Relaxed structures from a DFT study of these cases:
- the A step (close-packed, with a square microfacet) on the N-ended (111) surface of TiN (Fm-3m); unreconstructed, one layer high, from the vicinal (335) surface with terraces 9.5 Å wide
- the (335) surface of TiN (Fm-3m); unreconstructed, vicinal to N-ended (111)

They can include metastable forms, forms that only their symmetry keeps from distorting, and reference structures, such as a clean host or a free molecule. Many lattices were held, and may come from another functional.

A slab (29 N and 26 Ti atoms), relaxed in PBEsol:
55
Lattice="2.9776 0 0 1.4888 9.7626 0 0 0 30" pbc="T T F"
N 2.233 8.766 6.265
N 2.233 1.628 6.805
Ti 3.722 7.909 7.075
Ti 0.744 0.6 7.378
N 0.744 4.158 7.491
Ti 2.233 3.069 8.035
N 2.233 6.693 8.047
N 3.722 9.165 8.597
Ti 3.722 5.505 8.771
N 0.744 1.908 9.225
Ti 2.233 8.041 9.644
N 2.233 4.428 9.876
Ti 2.233 0.783 10.163
N 3.722 6.907 10.53
Ti 0.744 3.286 10.818
N 2.233 9.431 11.155
Ti 2.233 5.812 11.488
N 2.233 2.156 11.769
Ti 3.722 8.31 12.13
N 0.744 4.646 12.424
Ti 0.744 1.024 12.717
N 2.233 7.158 13.093
Ti 2.233 3.519 13.387
N 3.722 9.662 13.732
Ti 3.722 5.996 14.037
N 0.744 2.382 14.353
Ti 2.233 8.5 14.683
N 2.233 4.881 15
Ti 2.233 1.263 15.317
N 3.722 7.38 15.647
Ti 0.744 3.766 15.963
N 0.744 0.1 16.268
Ti 2.233 6.243 16.613
N 2.233 2.605 16.907
Ti 3.722 8.739 17.283
N 3.722 5.116 17.576
Ti 0.744 1.452 17.87
N 2.233 7.606 18.231
Ti 2.233 3.951 18.512
N 2.233 0.331 18.845
Ti 3.722 6.477 19.182
N 0.744 2.855 19.47
Ti 2.233 8.98 19.837
N 2.233 5.334 20.124
Ti 2.233 1.721 20.356
N 3.722 7.854 20.775
Ti 0.744 4.258 21.229
N 0.744 0.598 21.403
N 2.233 3.069 21.953
Ti 2.233 6.693 21.965
N 3.722 5.605 22.509
Ti 3.722 9.162 22.622
Ti 0.744 1.853 22.925
N 2.233 8.135 23.195
N 2.233 0.996 23.735

A slab (21 N and 18 Ti atoms), relaxed in PBEsol:
39
Lattice="2.9776 0 0 1.4888 9.7626 0 0 0 24.8" pbc="T T F"
N 3.722 8.986 6.23
N 0.744 1.85 6.767
Ti 2.233 8.128 7.04
Ti 2.233 0.819 7.338
N 2.233 4.38 7.455
Ti 0.744 3.293 7.994
N 3.722 6.916 8.014
N 2.233 9.388 8.563
Ti 2.233 5.724 8.742
N 2.233 2.125 9.191
Ti 3.722 8.253 9.605
N 0.744 4.651 9.838
Ti 0.744 1.013 10.113
N 2.233 7.133 10.504
Ti 2.233 3.529 10.788
N 3.722 9.646 11.113
Ti 3.722 6.032 11.459
N 0.744 2.373 11.718
Ti 2.233 8.522 12.124
N 2.233 4.881 12.4
Ti 2.233 1.24 12.676
N 3.722 7.389 13.082
Ti 0.744 3.731 13.341
N 0.744 0.117 13.687
Ti 2.233 6.234 14.012
N 2.233 2.63 14.296
Ti 3.722 8.749 14.687
N 3.722 5.112 14.962
Ti 0.744 1.509 15.195
N 2.233 7.638 15.609
Ti 2.233 4.038 16.058
N 2.233 0.375 16.237
N 0.744 2.847 16.786
Ti 3.722 6.469 16.806
N 2.233 5.383 17.345
Ti 2.233 8.943 17.462
Ti 2.233 1.635 17.76
N 3.722 7.913 18.033
N 0.744 0.777 18.57

A slab (28 N and 27 Ti atoms), relaxed in PBEsol:
55
Lattice="2.9776 0 0 1.4888 9.7626 0 0 0 29.3" pbc="T T F"
N 2.978 0.344 6.151
Ti 1.489 6.571 6.554
N 1.489 2.942 6.793
Ti 2.978 9.222 6.9
Ti 2.978 1.892 7.347
N 2.978 5.501 7.268
N 1.489 7.917 7.924
Ti 1.489 4.278 8.154
N 1.489 0.663 8.542
Ti 2.978 6.817 8.966
N 2.978 3.157 9.17
Ti 1.489 9.259 9.502
N 1.489 5.653 9.856
Ti 1.489 2.035 10.121
N 2.978 8.186 10.513
Ti 2.978 4.546 10.809
N 2.978 0.904 11.097
Ti 1.489 7.036 11.444
N 1.489 3.393 11.738
Ti 2.978 9.549 12.086
N 2.978 5.903 12.42
Ti 2.978 2.277 12.709
N 1.489 8.399 13.048
Ti 1.489 4.742 13.359
N 1.489 1.132 13.681
Ti 2.978 7.271 14.035
N 2.978 3.637 14.334
Ti 0 0 14.65
N 1.489 6.125 14.966
Ti 1.489 2.492 15.265
N 2.978 8.631 15.619
Ti 2.978 5.021 15.941
N 2.978 1.363 16.252
Ti 1.489 7.486 16.591
N 1.489 3.859 16.88
Ti 1.489 0.214 17.214
N 2.978 6.369 17.562
Ti 2.978 2.727 17.856
N 1.489 8.858 18.203
Ti 1.489 5.217 18.491
N 1.489 1.577 18.787
Ti 2.978 7.728 19.179
N 2.978 4.109 19.444
Ti 2.978 0.504 19.798
N 1.489 6.605 20.13
Ti 1.489 2.946 20.334
N 2.978 9.1 20.758
Ti 2.978 5.484 21.146
N 2.978 1.845 21.376
N 1.489 4.262 22.032
Ti 1.489 7.871 21.953
Ti 1.489 0.541 22.4
N 2.978 6.82 22.507
Ti 2.978 3.192 22.746
N 1.489 9.419 23.149

A slab (20 N and 19 Ti atoms), relaxed in PBEsol:
39
Lattice="2.9776 0 0 1.4888 9.7626 0 0 0 24.2" pbc="T T F"
N 1.489 0.578 6.168
Ti 2.978 6.806 6.578
N 2.978 3.18 6.811
Ti 1.489 9.456 6.92
N 1.489 5.738 7.292
Ti 1.489 2.124 7.359
N 2.978 8.146 7.943
Ti 2.978 4.509 8.174
N 2.978 0.897 8.559
Ti 1.489 7.054 9.001
N 1.489 3.393 9.189
Ti 2.978 9.492 9.524
N 2.978 5.887 9.875
Ti 2.978 2.262 10.12
N 1.489 8.415 10.537
Ti 1.489 4.798 10.833
N 1.489 1.132 11.111
Ti 2.978 7.259 11.481
N 2.978 3.62 11.739
Ti 0 0 12.1
N 1.489 6.143 12.461
Ti 1.489 2.504 12.719
N 2.978 8.63 13.089
Ti 2.978 4.965 13.367
N 2.978 1.348 13.663
Ti 1.489 7.501 14.08
N 1.489 3.876 14.325
Ti 1.489 0.27 14.676
N 2.978 6.37 15.011
Ti 2.978 2.709 15.199
N 1.489 8.865 15.641
Ti 1.489 5.253 16.026
N 1.489 1.616 16.257
Ti 2.978 7.638 16.841
N 2.978 4.024 16.908
Ti 2.978 0.307 17.28
N 1.489 6.583 17.389
Ti 1.489 2.957 17.622
N 2.978 9.185 18.032
